Relaxed structures from a DFT study of the CsCl-type RuSi(110) / 6.7 Cl atoms per nm² / CsCl-type RuSi(110) junction

They can include metastable forms and reference structures, such as a clean host or a free molecule. Learned potentials proposed many of the starting structures, and made any amorphous part.

One of the parted halves (4 Cl, 26 Ru and 26 Si atoms), relaxed in r2SCAN with the first 20 atoms held:
56
Lattice="7.137 0 0 2.379 8.411 0 0 0 35" pbc="T T F"
Si 3.569 0 6.5
Ru 5.948 0.841 6.5
Si 1.19 1.682 6.5
Ru 3.568 2.523 6.5
Si 5.948 3.364 6.5
Ru 1.189 4.206 6.5
Si 3.568 5.047 6.5
Ru 5.948 5.888 6.5
Si 8.327 6.729 6.5
Ru 3.568 7.57 6.5
Si 0 0 8.56
Ru 2.379 0.841 8.56
Si 4.758 1.682 8.56
Ru 7.137 2.523 8.56
Si 2.379 3.364 8.56
Ru 4.758 4.206 8.56
Si 7.137 5.047 8.56
Ru 2.379 5.888 8.56
Si 4.758 6.729 8.56
Ru 7.137 7.57 8.56
Si 3.565 0.008 10.602
Ru 5.949 0.85 10.599
Si 1.182 1.682 10.605
Ru 3.554 2.512 10.61
Si 5.96 3.358 10.606
Ru 8.325 4.206 10.609
Si 3.567 5.046 10.596
Ru 5.955 5.9 10.618
Si 8.334 6.734 10.593
Ru 3.565 7.569 10.624
Ru 7.134 2.514 12.648
Ru 4.75 4.202 12.606
Ru 7.166 7.605 12.628
Ru 2.365 0.829 12.674
Si 4.794 1.682 12.72
Si 2.339 3.373 12.726
Si 7.122 5.036 12.716
Ru 2.35 5.88 12.652
Si 4.733 6.731 12.724
Si 0.006 0.012 12.806
Si 3.64 0.012 14.607
Si 3.608 5.027 14.644
Ru 5.965 5.917 14.618
Ru 5.953 0.911 14.746
Ru 3.584 2.631 14.685
Si 5.93 3.405 14.729
Ru 8.288 4.179 14.718
Si 8.319 6.719 14.716
Ru 3.507 7.461 14.771
Si 1.255 1.638 14.884
Ru 2.688 0.606 16.55
Si 3.088 2.859 16.974
Cl 5.095 0.438 17.204
Cl 1.331 4.051 17.308
Cl 3.897 7.145 17.292
Cl 4.278 3.543 18.495

One of the parted halves (25 Ru and 25 Si atoms), relaxed in r2SCAN with the first 20 atoms held:
50
Lattice="7.137 0 0 2.379 8.411 0 0 0 35" pbc="T T F"
Si 0.187 0.484 25.739
Ru 2.566 1.325 25.739
Si 4.945 2.166 25.739
Ru 7.324 3.007 25.739
Si 2.566 3.848 25.739
Ru 4.945 4.689 25.739
Si 7.324 5.53 25.739
Ru 2.566 6.371 25.739
Si 4.945 7.212 25.739
Ru 7.324 8.054 25.739
Si 3.756 0.484 27.8
Ru 6.135 1.325 27.8
Si 1.377 2.166 27.8
Ru 3.756 3.007 27.8
Si 6.135 3.848 27.8
Ru 1.377 4.689 27.8
Si 3.756 5.53 27.8
Ru 6.135 6.371 27.8
Si 8.514 7.212 27.8
Ru 3.756 8.054 27.8
Si 3.756 0.482 19.522
Si 1.374 2.167 19.521
Si 6.135 3.845 19.52
Si 3.754 5.53 19.522
Si 8.513 7.212 19.52
Ru 6.133 1.322 19.648
Ru 3.755 3.006 19.647
Ru 1.376 4.689 19.649
Ru 6.132 6.367 19.647
Ru 3.757 8.056 19.649
Si 0.186 0.483 21.576
Si 4.944 2.165 21.575
Si 2.566 3.848 21.575
Si 7.323 5.53 21.575
Si 4.944 7.212 21.575
Ru 2.565 1.326 21.676
Ru 7.322 3.007 21.675
Ru 4.943 4.688 21.675
Ru 2.565 6.373 21.674
Ru 7.322 8.052 21.674
Si 3.754 0.483 23.683
Ru 6.134 1.324 23.698
Si 1.376 2.166 23.684
Ru 3.755 3.007 23.699
Si 6.134 3.848 23.684
Ru 1.376 4.69 23.697
Si 3.755 5.53 23.683
Ru 6.134 6.371 23.698
Si 8.513 7.212 23.683
Ru 3.755 8.054 23.698

One of the parted halves (1 Cl, 25 Ru and 25 Si atoms), relaxed in r2SCAN with the first 20 atoms held:
51
Lattice="7.137 0 0 2.379 8.411 0 0 0 35" pbc="T T F"
Si 3.569 0 6.5
Ru 5.948 0.841 6.5
Si 1.19 1.682 6.5
Ru 3.568 2.523 6.5
Si 5.948 3.364 6.5
Ru 1.189 4.206 6.5
Si 3.568 5.047 6.5
Ru 5.948 5.888 6.5
Si 8.327 6.729 6.5
Ru 3.568 7.57 6.5
Si 0 0 8.56
Ru 2.379 0.841 8.56
Si 4.758 1.682 8.56
Ru 7.137 2.523 8.56
Si 2.379 3.364 8.56
Ru 4.758 4.206 8.56
Si 7.137 5.047 8.56
Ru 2.379 5.888 8.56
Si 4.758 6.729 8.56
Ru 7.137 7.57 8.56
Ru 5.947 0.839 10.618
Si 1.192 1.688 10.622
Ru 3.57 2.522 10.6
Si 5.948 3.367 10.61
Ru 1.196 4.213 10.594
Si 3.572 5.044 10.619
Ru 5.943 5.884 10.598
Si 8.327 6.727 10.61
Ru 3.563 7.566 10.606
Si 5.943 8.409 10.611
Ru 2.38 0.839 12.62
Ru 7.153 2.553 12.628
Ru 4.748 4.201 12.629
Ru 2.379 5.878 12.635
Ru 7.117 7.542 12.631
Si 0.005 0 12.714
Si 4.749 1.678 12.712
Si 7.135 5.043 12.715
Si 2.381 3.359 12.759
Si 4.75 6.73 12.753
Ru 5.956 0.863 14.628
Si 1.178 1.707 14.745
Ru 3.568 2.485 14.665
Ru 8.312 4.29 14.69
Si 3.565 5.04 14.744
Ru 5.968 5.84 14.671
Si 8.345 6.805 14.739
Ru 3.57 7.601 14.66
Si 5.906 3.309 14.818
Si 5.993 8.378 14.795
Cl 6.831 4.455 16.825

One of the parted halves (3 Cl, 26 Ru and 26 Si atoms), relaxed in r2SCAN with the first 20 atoms held:
55
Lattice="7.137 0 0 2.379 8.411 0 0 0 35" pbc="T T F"
Si 0.187 0.484 25.739
Ru 2.566 1.325 25.739
Si 4.945 2.166 25.739
Ru 7.324 3.007 25.739
Si 2.566 3.848 25.739
Ru 4.945 4.689 25.739
Si 7.324 5.53 25.739
Ru 2.566 6.371 25.739
Si 4.945 7.212 25.739
Ru 7.324 8.054 25.739
Si 3.756 0.484 27.8
Ru 6.135 1.325 27.8
Si 1.377 2.166 27.8
Ru 3.756 3.007 27.8
Si 6.135 3.848 27.8
Ru 1.377 4.689 27.8
Si 3.756 5.53 27.8
Ru 6.135 6.371 27.8
Si 8.514 7.212 27.8
Ru 3.756 8.054 27.8
Cl 4.407 3.629 15.681
Cl 4.378 7.756 16.39
Cl 1.572 4.624 16.974
Si 3.202 3.26 17.3
Ru 2.651 1.055 17.677
Si 1.415 2.08 19.376
Si 3.849 0.509 19.536
Ru 3.771 3.092 19.561
Si 6.103 3.88 19.564
Ru 1.325 4.651 19.56
Si 3.773 5.544 19.58
Si 8.525 7.199 19.584
Ru 6.165 1.372 19.675
Ru 6.14 6.424 19.652
Ru 3.676 7.986 19.678
Si 2.534 3.849 21.537
Si 0.189 0.494 21.587
Ru 2.583 1.357 21.633
Si 4.968 2.166 21.598
Si 7.306 5.533 21.559
Si 4.931 7.223 21.577
Ru 7.331 3.042 21.68
Ru 4.93 4.687 21.659
Ru 2.518 6.322 21.671
Ru 7.326 8.068 21.676
Si 3.748 0.494 23.682
Ru 6.142 1.326 23.694
Si 1.383 2.172 23.68
Ru 3.763 3.007 23.701
Si 6.147 3.849 23.683
Ru 1.375 4.688 23.721
Si 3.746 5.524 23.694
Ru 6.123 6.375 23.684
Si 8.508 7.206 23.691
Ru 3.75 8.054 23.673
